Relaxed surfaces of NbB2 (P6/mmm)

Miller indices refer to the conventional cell with roughly a = 3.1 Å, c = 3.3 Å. A slab's termination, or an adsorbate's site, needn't be the most stable one. Unless it was free, the lattice is the bulk crystal's, which may come from another functional.

A (0001) slab (6 B and 3 Nb atoms), relaxed in RPBE with the first 4 atoms held:
9
Lattice="3.1238 0 0 -1.5619 2.7053 0 0 0 23.1324" pbc="T T F"
Nb 0 0 6.299
B 1.562 0.902 7.795
B 0 1.804 7.795
Nb 0 0 9.481
B 1.562 0.902 11.153
B 0 1.804 11.153
Nb 0 0 12.794
B 1.562 0.902 14.458
B 0 1.804 14.458

A (0001) slab with CO added as an adsorbate (24 B, 1 C, 12 Nb and 1 O atoms), relaxed in RPBE with the first 20 atoms held:
38
Lattice="6.2476 0 0 -3.1238 5.4106 0 0 0 23.1324" pbc="T T F"
B 1.562 0.902 6.175
B 4.686 0.902 6.175
B 0 1.804 6.175
B 3.124 1.804 6.175
B 0 3.607 6.175
B 3.124 3.607 6.175
B -1.562 4.509 6.175
B 1.562 4.509 6.175
Nb 0 0 7.84
Nb 3.124 0 7.84
Nb -1.562 2.705 7.84
Nb 1.562 2.705 7.84
B 1.562 0.902 9.481
B 4.686 0.902 9.481
B 0 1.804 9.481
B 3.124 1.804 9.481
B 0 3.607 9.481
B 3.124 3.607 9.481
B -1.562 4.509 9.481
B 1.562 4.509 9.481
Nb 0 5.408 11.148
Nb 3.124 5.405 11.146
Nb -1.56 2.708 11.152
Nb 1.56 2.708 11.152
B 1.559 0.912 12.84
B 4.689 0.912 12.84
B 0 1.812 12.792
B 0 3.607 12.833
B 3.124 1.8 12.856
B 3.124 3.609 12.865
B -1.566 4.511 12.852
B 1.566 4.511 12.852
Nb 0 5.397 14.317
Nb 0 0.101 14.424
Nb -1.531 2.699 14.402
Nb 1.532 2.699 14.402
C 0 1.58 15.817
O 0 2.793 16.262

A (0001) slab with CO added as an adsorbate (24 B, 1 C, 12 Nb and 1 O atoms), relaxed in RPBE with the first 20 atoms held:
38
Lattice="6.2476 0 0 -3.1238 5.4106 0 0 0 23.1324" pbc="T T F"
B 1.562 0.902 6.175
B 4.686 0.902 6.175
B 0 1.804 6.175
B 3.124 1.804 6.175
B 0 3.607 6.175
B 3.124 3.607 6.175
B -1.562 4.509 6.175
B 1.562 4.509 6.175
Nb 0 0 7.84
Nb 3.124 0 7.84
Nb -1.562 2.705 7.84
Nb 1.562 2.705 7.84
B 1.562 0.902 9.481
B 4.686 0.902 9.481
B 0 1.804 9.481
B 3.124 1.804 9.481
B 0 3.607 9.481
B 3.124 3.607 9.481
B -1.562 4.509 9.481
B 1.562 4.509 9.481
Nb -0.001 0.002 11.147
Nb 3.124 0.001 11.154
Nb -1.56 2.702 11.151
Nb 1.561 2.705 11.154
B 1.556 0.901 12.847
B 3.125 1.808 12.847
B -0.005 3.608 12.847
B 3.123 3.615 12.817
B -1.569 4.513 12.817
B 1.565 4.513 12.847
B 4.689 0.902 12.856
B -0.002 1.801 12.856
Nb 1.563 2.702 14.336
Nb 0.003 5.408 14.336
Nb 4.643 2.778 14.425
Nb -3.108 5.382 14.426
C 3.969 3.933 15.989
O 3.443 4.84 16.657

A (0001) slab with CO added as an adsorbate (24 B, 1 C, 12 Nb and 1 O atoms), relaxed in RPBE with the first 20 atoms held:
38
Lattice="6.2476 0 0 -3.1238 5.4106 0 0 0 23.1324" pbc="T T F"
B 1.562 0.902 6.175
B 4.686 0.902 6.175
B 0 1.804 6.175
B 3.124 1.804 6.175
B 0 3.607 6.175
B 3.124 3.607 6.175
B -1.562 4.509 6.175
B 1.562 4.509 6.175
Nb 0 0 7.84
Nb 3.124 0 7.84
Nb -1.562 2.705 7.84
Nb 1.562 2.705 7.84
B 1.562 0.902 9.481
B 4.686 0.902 9.481
B 0 1.804 9.481
B 3.124 1.804 9.481
B 0 3.607 9.481
B 3.124 3.607 9.481
B -1.562 4.509 9.481
B 1.562 4.509 9.481
Nb 0 0 11.154
Nb 3.124 0 11.156
Nb -1.562 2.705 11.156
Nb 1.562 2.705 11.156
B 1.564 0.903 12.843
B 4.685 0.903 12.845
B 0 1.805 12.844
B 3.124 1.804 12.843
B 0 3.607 12.843
B 3.124 3.605 12.844
B -1.56 4.508 12.843
B 1.561 4.508 12.845
Nb 3.123 0 14.343
Nb 1.561 2.705 14.342
Nb 4.685 2.705 14.342
Nb 0.007 0 14.391
C 0.114 0 16.509
O 0.171 0 17.675
